Relaxed structures from a DFT study of SiHN(C(CH3)(NCH3))(CH3) adsorbed on Ni(111)

They can include metastable forms and reference structures, such as a clean host or a free molecule. Learned potentials proposed many of the starting structures, and made any amorphous part.

A slab (C4H10N2Ni64Si, net moment 37.9 μB), relaxed in rev-vdW-DF2 with the first 32 atoms held:
81
Lattice="9.8909 0 0 -4.9455 8.5658 0 0 0 25" pbc="T T F"
Ni 0 0 6
Ni 2.473 0 6
Ni 4.946 0 6
Ni 7.418 0 6
Ni -1.236 2.141 6
Ni 1.236 2.141 6
Ni 3.709 2.141 6
Ni 6.182 2.141 6
Ni -2.473 4.283 6
Ni 0 4.283 6
Ni 2.473 4.283 6
Ni 4.946 4.283 6
Ni -3.709 6.424 6
Ni -1.236 6.424 6
Ni 1.236 6.424 6
Ni 3.709 6.424 6
Ni 0 1.428 8.019
Ni 2.473 1.428 8.019
Ni 4.946 1.428 8.019
Ni 7.418 1.428 8.019
Ni -1.236 3.569 8.019
Ni 1.236 3.569 8.019
Ni 3.709 3.569 8.019
Ni 6.182 3.569 8.019
Ni -2.473 5.71 8.019
Ni 0 5.71 8.019
Ni 2.473 5.71 8.019
Ni 4.946 5.71 8.019
Ni -3.709 7.852 8.019
Ni -1.236 7.852 8.019
Ni 1.236 7.852 8.019
Ni 3.709 7.852 8.019
Ni 1.242 0.708 10.027
Ni 3.718 0.712 10.03
Ni 6.177 0.706 10.026
Ni 8.652 0.703 10.021
Ni 0.012 2.847 10.02
Ni 2.49 2.856 10.032
Ni 7.428 2.864 10.05
Ni -1.227 4.994 10.038
Ni 1.26 4.995 10.027
Ni 3.734 4.996 10.039
Ni 6.2 4.994 10.049
Ni -2.47 7.13 10.037
Ni 2.459 7.136 10.006
Ni 4.954 7.131 10.021
Ni 4.957 2.87 10.053
Ni -0.022 7.112 10.076
Ni 0.005 0.023 12.019
Ni 2.486 0.019 12.016
Ni 7.404 0.006 12.03
Ni -1.198 2.102 12.022
Ni 1.269 2.134 12.032
Ni 3.727 2.118 12.036
Ni 6.207 2.099 12.016
Ni 0.08 4.245 11.992
Ni 1.237 6.417 12.034
Ni 3.683 6.52 12.014
Ni -0.007 8.54 12.039
Ni -2.366 4.199 12.096
Ni 5.023 4.246 12.12
Ni 2.504 4.261 12.079
Ni 6.138 6.484 12.079
Ni -1.297 6.382 12.174
N -2.183 5.353 13.638
Si 3.604 5.245 13.763
C 6.386 5.859 13.906
N 5.364 4.799 14.05
H -0.308 4.78 14.419
H 6.557 3.169 14.728
C -1.251 5.22 14.778
H -2.862 7.718 14.822
H 5.283 7.411 14.933
H 4.815 3.023 15.041
C 5.657 3.73 15.026
C -3.619 6.934 14.975
H 3.002 5.185 15.144
H -1.025 6.197 15.235
H -1.675 4.556 15.55
H 5.792 4.154 16.036
H -3.484 6.504 15.986

A slab (C4H10N2Ni64Si, net moment 38.4 μB), relaxed in rev-vdW-DF2 with the first 32 atoms held:
81
Lattice="9.8909 0 0 -4.9455 8.5658 0 0 0 25" pbc="T T F"
Ni 0 0 6
Ni 2.473 0 6
Ni 4.946 0 6
Ni 7.418 0 6
Ni -1.236 2.141 6
Ni 1.236 2.141 6
Ni 3.709 2.141 6
Ni 6.182 2.141 6
Ni -2.473 4.283 6
Ni 0 4.283 6
Ni 2.473 4.283 6
Ni 4.946 4.283 6
Ni -3.709 6.424 6
Ni -1.236 6.424 6
Ni 1.236 6.424 6
Ni 3.709 6.424 6
Ni 0 1.428 8.019
Ni 2.473 1.428 8.019
Ni 4.946 1.428 8.019
Ni 7.418 1.428 8.019
Ni -1.236 3.569 8.019
Ni 1.236 3.569 8.019
Ni 3.709 3.569 8.019
Ni 6.182 3.569 8.019
Ni -2.473 5.71 8.019
Ni 0 5.71 8.019
Ni 2.473 5.71 8.019
Ni 4.946 5.71 8.019
Ni -3.709 7.852 8.019
Ni -1.236 7.852 8.019
Ni 1.236 7.852 8.019
Ni 3.709 7.852 8.019
Ni 1.249 0.71 10.044
Ni 6.188 0.707 10.022
Ni 8.662 0.714 10.026
Ni 7.429 2.846 10.028
Ni 0.004 2.852 10.018
Ni -1.229 4.995 10.023
Ni 1.244 4.985 10.029
Ni 3.716 4.992 10.024
Ni 6.193 4.988 10.016
Ni 0.006 7.138 10.024
Ni 2.482 7.135 10.031
Ni 4.955 7.133 10.018
Ni 3.703 0.719 10.081
Ni 2.503 2.842 10.052
Ni 4.937 2.834 10.058
Ni -2.465 7.156 10.051
Ni 6.221 2.128 12.007
Ni 1.244 2.221 12.02
Ni -2.457 4.27 12.02
Ni 0 4.297 12.032
Ni 2.483 4.308 12.02
Ni 4.966 4.288 11.999
Ni -1.216 6.405 12.014
Ni 1.248 6.418 12.032
Ni 3.714 6.412 12.03
Ni 6.18 6.39 12
Ni 0.037 8.541 12.01
Ni 4.903 8.512 12.043
Ni 2.474 8.553 12.033
Ni -1.213 2.131 12.054
Ni 3.723 2.15 12.233
Ni -2.451 8.532 12.16
Si 0.828 0.986 13.742
N 3.844 1.971 14.171
N 2.444 0.106 14.274
H 4.561 3.93 14.307
H -3.592 6.889 14.441
C 3.407 0.941 14.848
H 5.717 2.704 14.873
C 4.649 2.983 14.863
H -1.901 6.74 14.955
C -2.78 7.402 14.978
H 0.28 1.268 15.121
H 4.295 3.163 15.891
H -3.105 7.57 16.019
C 3.903 0.599 16.225
H -0.696 8.121 16.24
H 4.74 1.233 16.526
H 3.101 0.686 16.976

A slab (C4H10N2Ni64Si, net moment 38.3 μB), relaxed in rev-vdW-DF2 with the first 32 atoms held:
81
Lattice="9.8909 0 0 -4.9455 8.5658 0 0 0 25" pbc="T T F"
Ni 0 0 6
Ni 2.473 0 6
Ni 4.946 0 6
Ni 7.418 0 6
Ni -1.236 2.141 6
Ni 1.236 2.141 6
Ni 3.709 2.141 6
Ni 6.182 2.141 6
Ni -2.473 4.283 6
Ni 0 4.283 6
Ni 2.473 4.283 6
Ni 4.946 4.283 6
Ni -3.709 6.424 6
Ni -1.236 6.424 6
Ni 1.236 6.424 6
Ni 3.709 6.424 6
Ni 0 1.428 8.019
Ni 2.473 1.428 8.019
Ni 4.946 1.428 8.019
Ni 7.418 1.428 8.019
Ni -1.236 3.569 8.019
Ni 1.236 3.569 8.019
Ni 3.709 3.569 8.019
Ni 6.182 3.569 8.019
Ni -2.473 5.71 8.019
Ni 0 5.71 8.019
Ni 2.473 5.71 8.019
Ni 4.946 5.71 8.019
Ni -3.709 7.852 8.019
Ni -1.236 7.852 8.019
Ni 1.236 7.852 8.019
Ni 3.709 7.852 8.019
Ni 1.244 0.711 10.024
Ni 3.727 0.713 10.037
Ni 6.195 0.714 10.019
Ni 8.658 0.727 10.048
Ni 2.478 2.854 10.025
Ni 4.946 2.858 10.011
Ni 1.237 4.994 10.027
Ni 3.719 4.994 10.025
Ni -2.463 7.135 10.02
Ni 0.014 7.141 10.034
Ni 2.48 7.132 10.016
Ni 4.949 7.132 10.015
Ni -0.011 2.844 10.052
Ni 7.431 2.86 10.079
Ni -1.245 4.984 10.057
Ni 6.207 4.975 10.062
Ni 1.264 2.135 12.014
Ni 3.698 2.145 12.03
Ni 6.123 2.165 12.024
Ni 0.035 4.292 12.011
Ni 2.479 4.281 12.032
Ni 4.924 4.282 12.017
Ni -3.706 6.438 11.997
Ni -1.214 6.444 12.006
Ni 1.252 6.412 12.03
Ni 3.72 6.414 12.024
Ni -4.912 8.54 12.004
Ni 2.496 8.504 12.043
Ni -2.452 8.565 12.024
Ni 4.961 -0.001 12.062
Ni -1.19 2.137 12.168
Ni -2.471 4.293 12.229
Si 6.988 1.197 13.753
N -2.272 4.308 14.168
N 8.552 2.171 14.275
H 6.278 5.909 14.284
H 9.586 0.354 14.44
C -1.599 3.42 14.851
C -2.763 5.506 14.858
H -1.987 6.291 14.894
C -0.368 1.309 14.983
H 0.636 1.761 14.973
H 6.483 0.86 15.136
H 6.77 5.281 15.875
H 9.209 1.099 16.02
C -1.077 3.676 16.237
H 0.004 3.475 16.264
H -1.232 4.712 16.546
H -1.551 3.008 16.973

A slab (C4H10N2Ni64Si, net moment 38.3 μB), relaxed in rev-vdW-DF2 with the first 32 atoms held:
81
Lattice="9.8909 0 0 -4.9455 8.5658 0 0 0 25" pbc="T T F"
Ni 0 0 6
Ni 2.473 0 6
Ni 4.946 0 6
Ni 7.418 0 6
Ni -1.236 2.141 6
Ni 1.236 2.141 6
Ni 3.709 2.141 6
Ni 6.182 2.141 6
Ni -2.473 4.283 6
Ni 0 4.283 6
Ni 2.473 4.283 6
Ni 4.946 4.283 6
Ni -3.709 6.424 6
Ni -1.236 6.424 6
Ni 1.236 6.424 6
Ni 3.709 6.424 6
Ni 0 1.428 8.019
Ni 2.473 1.428 8.019
Ni 4.946 1.428 8.019
Ni 7.418 1.428 8.019
Ni -1.236 3.569 8.019
Ni 1.236 3.569 8.019
Ni 3.709 3.569 8.019
Ni 6.182 3.569 8.019
Ni -2.473 5.71 8.019
Ni 0 5.71 8.019
Ni 2.473 5.71 8.019
Ni 4.946 5.71 8.019
Ni -3.709 7.852 8.019
Ni -1.236 7.852 8.019
Ni 1.236 7.852 8.019
Ni 3.709 7.852 8.019
Ni 1.238 0.707 10.025
Ni 3.723 0.714 10.01
Ni 6.192 0.713 10.025
Ni 2.465 2.834 10.05
Ni 7.44 2.847 10.044
Ni 4.953 2.858 10.022
Ni -1.214 4.984 10.037
Ni 3.702 4.989 10.024
Ni 6.188 5 10.024
Ni -2.47 7.125 10.013
Ni 0.01 7.134 10.023
Ni 2.481 7.137 10.031
Ni 4.947 7.127 10.006
Ni 8.658 0.747 10.064
Ni 0.008 2.845 10.083
Ni 1.22 4.976 10.071
Ni 3.76 2.132 12.017
Ni 6.175 2.135 12.015
Ni 2.502 4.274 12.022
Ni 4.949 4.285 12.022
Ni 7.377 4.311 11.973
Ni -1.212 6.432 12
Ni 1.25 6.422 12.034
Ni 3.702 6.396 12.032
Ni -2.373 8.533 12.007
Ni 4.876 8.49 12.008
Ni 0.032 8.558 12.031
Ni 2.458 8.555 12.031
Ni 1.303 2.1 12.107
Ni -3.707 6.444 12.053
Ni 8.645 2.125 12.249
Ni 0.027 4.296 12.177
Si 1.271 0.067 13.733
N -0.782 3.507 13.77
N 0.908 1.848 14.065
C -0.502 2.195 14.107
H -1.813 5.269 14.29
H 7.192 3.782 14.731
C -1.699 4.241 14.663
H 2.79 2.314 14.889
H 1.629 3.667 14.895
H 7.503 1.633 15.029
C 1.736 2.582 15.048
H 8.778 0.41 15.14
H -3.45 8.053 15.108
C 8.581 1.489 15.175
H -1.255 4.281 15.674
H 1.443 2.315 16.079
H -1.037 1.86 16.182

A slab (C4H10N2Ni64Si, net moment 38.2 μB), relaxed in rev-vdW-DF2 with the first 32 atoms held:
81
Lattice="9.8909 0 0 -4.9455 8.5658 0 0 0 25" pbc="T T F"
Ni 0 0 6
Ni 2.473 0 6
Ni 4.946 0 6
Ni 7.418 0 6
Ni -1.236 2.141 6
Ni 1.236 2.141 6
Ni 3.709 2.141 6
Ni 6.182 2.141 6
Ni -2.473 4.283 6
Ni 0 4.283 6
Ni 2.473 4.283 6
Ni 4.946 4.283 6
Ni -3.709 6.424 6
Ni -1.236 6.424 6
Ni 1.236 6.424 6
Ni 3.709 6.424 6
Ni 0 1.428 8.019
Ni 2.473 1.428 8.019
Ni 4.946 1.428 8.019
Ni 7.418 1.428 8.019
Ni -1.236 3.569 8.019
Ni 1.236 3.569 8.019
Ni 3.709 3.569 8.019
Ni 6.182 3.569 8.019
Ni -2.473 5.71 8.019
Ni 0 5.71 8.019
Ni 2.473 5.71 8.019
Ni 4.946 5.71 8.019
Ni -3.709 7.852 8.019
Ni -1.236 7.852 8.019
Ni 1.236 7.852 8.019
Ni 3.709 7.852 8.019
Ni 1.255 0.725 9.992
Ni 3.716 0.716 10.021
Ni 6.179 0.722 10.003
Ni 8.658 0.707 10.026
Ni 2.476 2.864 10.024
Ni 4.953 2.863 10.026
Ni -1.231 4.991 10.033
Ni 1.236 4.992 10.03
Ni 6.194 4.989 10.03
Ni -2.475 7.138 10.031
Ni 0.014 7.138 10.032
Ni -0.009 2.838 10.062
Ni 7.437 2.838 10.062
Ni 3.715 5.014 10.063
Ni 2.502 7.109 10.064
Ni 4.929 7.104 10.05
Ni -4.799 8.524 11.935
Ni 2.512 0 12.025
Ni 4.916 0.003 12.026
Ni 1.281 2.143 12.024
Ni 6.148 2.148 12.025
Ni 3.715 2.154 12.016
Ni -2.467 4.283 12.037
Ni 0.007 4.282 12.036
Ni 2.477 4.301 12.009
Ni 4.957 4.304 12.015
Ni -3.678 6.398 12.035
Ni -1.232 6.417 12.032
Ni 1.215 6.4 12.037
Ni 2.341 8.529 11.975
Ni -1.228 2.147 12.19
Ni 3.711 6.507 12.544
Si 8.687 0.358 13.543
H 8.655 2.059 13.787
H 2.883 4.29 14.191
N 3.736 6.184 14.508
H 4.523 4.232 14.867
C 3.565 4.782 14.906
N 3.964 8.4 15.212
C 3.969 7.049 15.47
H -0.892 1.813 15.87
H 3.114 4.677 15.905
C 9.174 0.808 16.274
H 0.328 0.764 16.619
H 4.77 5.644 16.893
C 4.261 6.613 16.884
H 8.5 0.664 17.132
H 4.904 7.338 17.394
H 3.334 6.517 17.473
